Relaxed point defects in Ba2AuO3 (Immm)

Each is one defect in a periodic cell, named by the atoms that it adds and removes. Nearby atoms may have rearranged, and its site needn't be the most stable one. Unless it was free, the lattice is the bulk crystal's, which may come from another functional.

One O vacancy (Au9Ba18O26), relaxed in r2SCAN+rVV10:
53
Lattice="5.5874 6.632 6.6076 0 13.2641 13.2152 -11.1748 -13.2641 0" pbc="T T T"
Ba -5.587 -6.613 1.914
Ba -1.867 -2.18 1.905
O 0 0.15 2.037
O -9.317 -6.613 4.516
O -1.914 2.211 4.52
O -5.587 -6.482 4.571
Ba -7.497 -4.421 4.637
O -5.587 -2.361 4.571
Ba -3.72 -0.03 4.702
Ba 0 0.019 4.693
Ba 0 4.403 4.693
Ba 3.72 4.452 4.702
Au -9.327 -6.605 6.608
Au -5.587 -6.424 6.608
Au -5.587 -2.418 6.608
O -1.846 -0.081 6.608
Au -1.908 2.211 6.608
O 1.846 4.502 6.608
Ba -3.72 -0.03 8.513
Ba 0 4.403 8.522
Ba -7.497 -4.421 8.578
O -5.587 -2.361 8.644
O -1.914 2.211 8.695
O 1.858 6.651 8.699
O -7.446 0.019 11.124
O -3.729 4.402 11.124
O 0 8.843 11.161
Ba -5.587 2.211 11.266
Ba -1.867 6.602 11.31
Ba 1.867 11.084 11.31
Au -7.435 0.027 13.215
O -7.434 2.211 13.215
O -3.74 2.211 13.215
Au -7.435 4.394 13.215
Au -3.74 4.394 13.215
O -3.742 6.551 13.215
O 0 6.817 13.215
Au -3.679 8.843 13.215
Au 0 8.843 13.215
O 0 10.868 13.215
O 3.742 11.134 13.215
Ba -1.867 6.602 15.12
Ba 1.867 11.084 15.12
Ba -9.265 2.211 15.185
Ba -5.587 2.211 15.164
O -7.446 4.402 15.307
O -3.729 4.402 15.307
O -3.673 8.843 15.303
O 0 8.843 15.27
O 3.729 13.284 15.307
O -1.858 11.034 17.731
O 1.914 15.475 17.735
Ba -3.677 8.843 17.853
